Relaxed surfaces of PtGe2 (Pnnm)

Miller indices refer to the conventional cell with roughly a = 5.8 Å, b = 6.2 Å, c = 2.9 Å. A slab's termination, or an adsorbate's site, needn't be the most stable one. Unless it was free, the lattice is the bulk crystal's, which may come from another functional.

A (101) slab (12 Ge and 6 Pt atoms), relaxed in RPBE:
18
Lattice="6.3208 0 0 0 6.5903 0 0 0 20.4986" pbc="T T F"
Ge 4.005 2.076 7.391
Ge 5.476 5.371 7.391
Pt 6.276 1.11 7.679
Pt 3.205 4.405 7.679
Ge 2.292 0.17 7.752
Ge 0.868 3.466 7.752
Ge 5.485 0.402 9.991
Ge 3.996 3.697 9.991
Pt 0 2.769 10.249
Pt 3.16 6.064 10.249
Ge 2.324 1.84 10.508
Ge 0.836 5.135 10.508
Ge 5.452 2.072 12.746
Ge 4.029 5.367 12.746
Pt 3.116 1.133 12.819
Pt 0.045 4.428 12.819
Ge 0.844 0.167 13.108
Ge 2.316 3.462 13.108
